Relaxed structures: Fm-3m Au(111) on Fm-3m Rb2SnCl6(111)

19 cells of Au(111) on 3 of Rb2SnCl6(111), with [5-3-2] along [1-21]; the film is strained by −3.1% and −3.1% in the plane and +4.2% along its normal. The learned potential PET-MAD placed the film on the substrate, for up to three pairs of terminations. DFT then relaxed up to 6 Å on each side of the interface, with the rest of the substrate held and the rest of the film rigid, and the same atoms of each slab alone.

The interface (Au95Cl72Rb24Sn12), relaxed in r2SCAN+rVV10:
203
Lattice="0 12.2751 0 -10.6306 -6.1376 0 0 0 48" pbc="T T F"
Cl -8.894 -5.128 7.242
Cl -7.088 -2.009 7.24
Cl -8.83 1.005 7.247
Cl -5.35 1.01 7.242
Cl -1.743 1.005 7.247
Cl -3.544 4.129 7.24
Cl -5.286 7.142 7.247
Cl -1.807 7.147 7.242
Cl -0.001 10.267 7.24
Rb -3.544 -2.046 7.409
Rb -7.087 4.092 7.409
Rb 0 4.092 7.409
Sn -10.629 -6.138 8.621
Sn -7.085 0 8.621
Sn -3.542 6.137 8.621
Rb -7.087 -4.09 10.14
Cl -8.804 -0.993 10.068
Cl -5.37 -0.992 10.071
Cl -7.09 1.983 10.07
Rb -3.543 2.048 10.14
Cl -0.003 1.983 10.07
Cl -8.913 5.146 10.071
Cl -5.26 5.145 10.068
Cl -1.826 5.146 10.071
Cl -3.546 8.121 10.07
Rb 0 8.186 10.14
Cl -1.716 11.283 10.068
Cl -8.815 -3.094 13.049
Cl -5.359 -3.094 13.049
Rb -7.087 0 13.013
Rb 0 0 13.013
Cl -3.543 0.051 13.049
Cl -8.903 3.043 13.049
Cl -5.271 3.043 13.049
Cl -1.816 3.043 13.049
Rb -3.543 6.138 13.013
Cl -7.087 6.189 13.049
Cl 0 6.189 13.049
Cl -1.728 9.181 13.049
Sn -7.087 -4.092 14.46
Sn -3.543 2.046 14.46
Sn 0 8.183 14.46
Cl -8.815 -5.089 15.87
Cl -7.087 -2.097 15.87
Rb -3.543 -2.046 15.906
Cl -8.903 1.048 15.87
Cl -5.271 1.048 15.87
Cl -1.816 1.048 15.87
Cl -3.543 4.041 15.87
Rb -7.087 4.092 15.906
Rb 0 4.092 15.906
Cl -5.359 7.186 15.87
Cl -1.728 7.186 15.87
Cl 0 10.178 15.87
Rb -7.087 -4.092 18.8
Cl -8.903 -1.048 18.836
Cl -5.271 -1.048 18.836
Cl -1.816 -1.048 18.836
Rb -3.543 2.046 18.8
Cl -7.087 2.097 18.836
Cl 0 2.097 18.836
Cl -8.815 5.089 18.836
Cl -5.359 5.089 18.836
Cl -1.728 5.089 18.836
Cl -3.543 8.234 18.836
Rb 0 8.183 18.8
Sn -3.543 -2.046 20.246
Sn -7.087 4.092 20.246
Sn 0 4.092 20.246
Cl -8.903 -3.043 21.657
Cl -5.271 -3.043 21.657
Cl -3.543 -0.051 21.657
Rb -7.087 0 21.693
Rb 0 0 21.693
Cl -8.815 3.094 21.657
Cl -5.359 3.094 21.657
Cl -1.728 3.094 21.657
Cl -7.087 6.086 21.657
Rb -3.543 6.138 21.693
Cl 0 6.086 21.657
Cl -1.816 9.232 21.657
Cl -8.911 -5.142 24.633
Rb -10.628 -2.043 24.587
Cl -7.087 -1.984 24.633
Cl -8.805 0.997 24.637
Cl -5.37 0.993 24.628
Cl -1.718 0.993 24.629
Rb -7.088 4.094 24.586
Cl -3.54 4.156 24.634
Cl -5.261 7.131 24.641
Cl -1.821 7.131 24.649
Rb -3.542 10.228 24.588
Cl 0 10.291 24.642
Sn -7.085 0.002 26.076
Sn 0 0.006 26.078
Sn -3.545 6.135 26.085
Rb -7.088 -4.087 27.315
Rb -3.549 2.041 27.29
Rb -10.624 2.052 27.319
Cl -0.004 2.029 27.448
Cl -8.828 -1.005 27.457
Cl -5.336 -1.007 27.451
Cl -1.746 -0.996 27.462
Cl -7.08 2.019 27.454
Cl -8.886 5.141 27.461
Cl -5.293 5.119 27.456
Cl -1.804 5.122 27.469
Cl -3.55 8.145 27.471
Au -8.391 -3.283 30.704
Au -5.597 -2.961 30.695
Au -10.071 -1.019 30.69
Au -7.274 -0.698 30.701
Au -4.473 -0.376 30.681
Au -1.677 -0.051 30.683
Au -8.954 1.564 30.698
Au -6.152 1.883 30.687
Au -3.356 2.208 30.738
Au -0.559 2.534 30.688
Au -7.832 4.145 30.693
Au -5.037 4.468 30.683
Au -2.239 4.792 30.682
Au -9.51 6.408 30.694
Au -6.715 6.734 30.703
Au -3.916 7.055 30.697
Au -1.117 7.38 30.711
Au -2.797 9.639 30.696
Au 0 9.958 30.699
Au -9.721 -4.219 33.213
Au -6.923 -3.894 33.23
Au -8.603 -1.634 33.215
Au -5.803 -1.311 33.21
Au -3.008 -0.988 33.208
Au -10.279 0.625 33.225
Au -7.483 0.95 33.207
Au -4.689 1.271 33.223
Au -1.885 1.594 33.223
Au -9.159 3.212 33.221
Au -6.363 3.535 33.207
Au -3.567 3.861 33.216
Au -0.769 4.179 33.204
Au -8.043 5.795 33.216
Au -5.245 6.118 33.211
Au -2.447 6.441 33.207
Au -4.125 8.703 33.214
Au -1.329 9.027 33.226
Au -0.21 11.609 33.203
Au -9.894 -2.488 35.67
Au -7.097 -2.165 35.67
Au -4.299 -1.842 35.67
Au -8.775 0.096 35.67
Au -5.978 0.419 35.67
Au -3.18 0.742 35.67
Au -0.383 1.065 35.67
Au -10.454 2.357 35.67
Au -7.656 2.68 35.67
Au -4.859 3.003 35.67
Au -2.061 3.326 35.67
Au -9.335 4.941 35.67
Au -6.537 5.264 35.67
Au -3.74 5.587 35.67
Au -0.942 5.91 35.67
Au -8.216 7.525 35.67
Au -5.418 7.848 35.67
Au -2.621 8.171 35.67
Au -1.502 10.756 35.67
Au -8.402 -3.141 38.153
Au -5.604 -2.818 38.153
Au -10.08 -0.88 38.153
Au -7.283 -0.557 38.153
Au -4.485 -0.234 38.153
Au -1.688 0.089 38.153
Au -8.961 1.704 38.153
Au -6.164 2.027 38.153
Au -3.366 2.35 38.153
Au -0.569 2.674 38.153
Au -7.842 4.289 38.153
Au -5.045 4.612 38.153
Au -2.247 4.935 38.153
Au -9.521 6.55 38.153
Au -6.723 6.873 38.153
Au -3.926 7.196 38.153
Au -1.128 7.519 38.153
Au -2.807 9.78 38.153
Au -0.009 10.103 38.153
Au -9.706 -4.11 40.699
Au -6.908 -3.787 40.699
Au -8.587 -1.525 40.699
Au -5.789 -1.202 40.699
Au -2.992 -0.879 40.699
Au -10.265 0.736 40.699
Au -7.468 1.059 40.699
Au -4.67 1.382 40.699
Au -1.873 1.705 40.699
Au -9.146 3.32 40.699
Au -6.349 3.643 40.699
Au -3.551 3.966 40.699
Au -0.754 4.289 40.699
Au -8.027 5.904 40.699
Au -5.23 6.227 40.699
Au -2.432 6.55 40.699
Au -4.111 8.812 40.699
Au -1.313 9.135 40.699
Au -0.194 11.719 40.699

The strained slab of Fm-3m Au(111) alone (Au95), relaxed in r2SCAN+rVV10:
95
Lattice="0 12.2751 0 -10.6306 -6.1376 0 0 0 24" pbc="T T F"
Au -8.396 -3.281 7.018
Au -5.599 -2.958 7.016
Au -10.075 -1.02 7.016
Au -7.277 -0.697 7.016
Au -4.48 -0.374 7.017
Au -1.682 -0.051 7.016
Au -8.956 1.564 7.016
Au -6.159 1.887 7.016
Au -3.361 2.21 7.019
Au -0.563 2.533 7.017
Au -7.837 4.148 7.017
Au -5.039 4.471 7.018
Au -2.242 4.794 7.017
Au -9.515 6.41 7.016
Au -6.718 6.733 7.018
Au -3.92 7.056 7.017
Au -1.123 7.379 7.017
Au -2.801 9.639 7.018
Au -0.004 9.963 7.017
Au -9.717 -4.256 9.546
Au -6.92 -3.933 9.546
Au -8.598 -1.672 9.545
Au -5.801 -1.349 9.545
Au -3.003 -1.026 9.544
Au -10.277 0.589 9.545
Au -7.479 0.912 9.545
Au -4.682 1.235 9.547
Au -1.884 1.558 9.546
Au -9.157 3.173 9.547
Au -6.36 3.496 9.544
Au -3.563 3.82 9.546
Au -0.765 4.143 9.545
Au -8.039 5.758 9.545
Au -5.241 6.081 9.547
Au -2.443 6.404 9.545
Au -4.122 8.665 9.546
Au -1.324 8.988 9.546
Au -0.205 11.572 9.546
Au -9.898 -2.621 12.006
Au -7.1 -2.298 12.006
Au -4.303 -1.975 12.006
Au -8.779 -0.037 12.006
Au -5.981 0.286 12.006
Au -3.184 0.609 12.006
Au -0.386 0.932 12.006
Au -10.457 2.224 12.006
Au -7.66 2.547 12.006
Au -4.862 2.87 12.006
Au -2.065 3.193 12.006
Au -9.338 4.808 12.006
Au -6.541 5.131 12.006
Au -3.743 5.454 12.006
Au -0.946 5.777 12.006
Au -8.219 7.393 12.006
Au -5.422 7.716 12.006
Au -2.624 8.039 12.006
Au -1.505 10.623 12.006
Au -8.405 -3.274 14.49
Au -5.608 -2.951 14.49
Au -10.084 -1.013 14.49
Au -7.286 -0.69 14.49
Au -4.489 -0.367 14.49
Au -1.691 -0.044 14.49
Au -8.965 1.572 14.49
Au -6.167 1.895 14.49
Au -3.37 2.218 14.49
Au -0.572 2.541 14.49
Au -7.846 4.156 14.49
Au -5.048 4.479 14.49
Au -2.251 4.802 14.49
Au -9.524 6.417 14.49
Au -6.727 6.74 14.49
Au -3.929 7.063 14.49
Au -1.132 7.386 14.49
Au -2.81 9.647 14.49
Au -0.013 9.97 14.49
Au -9.709 -4.242 17.036
Au -6.912 -3.919 17.036
Au -8.59 -1.658 17.036
Au -5.793 -1.335 17.036
Au -2.995 -1.012 17.036
Au -10.269 0.603 17.036
Au -7.471 0.926 17.036
Au -4.674 1.249 17.036
Au -1.876 1.572 17.036
Au -9.15 3.187 17.036
Au -6.352 3.51 17.036
Au -3.555 3.833 17.036
Au -0.757 4.156 17.036
Au -8.031 5.771 17.036
Au -5.233 6.095 17.036
Au -2.436 6.418 17.036
Au -4.114 8.679 17.036
Au -1.317 9.002 17.036
Au -0.198 11.586 17.036
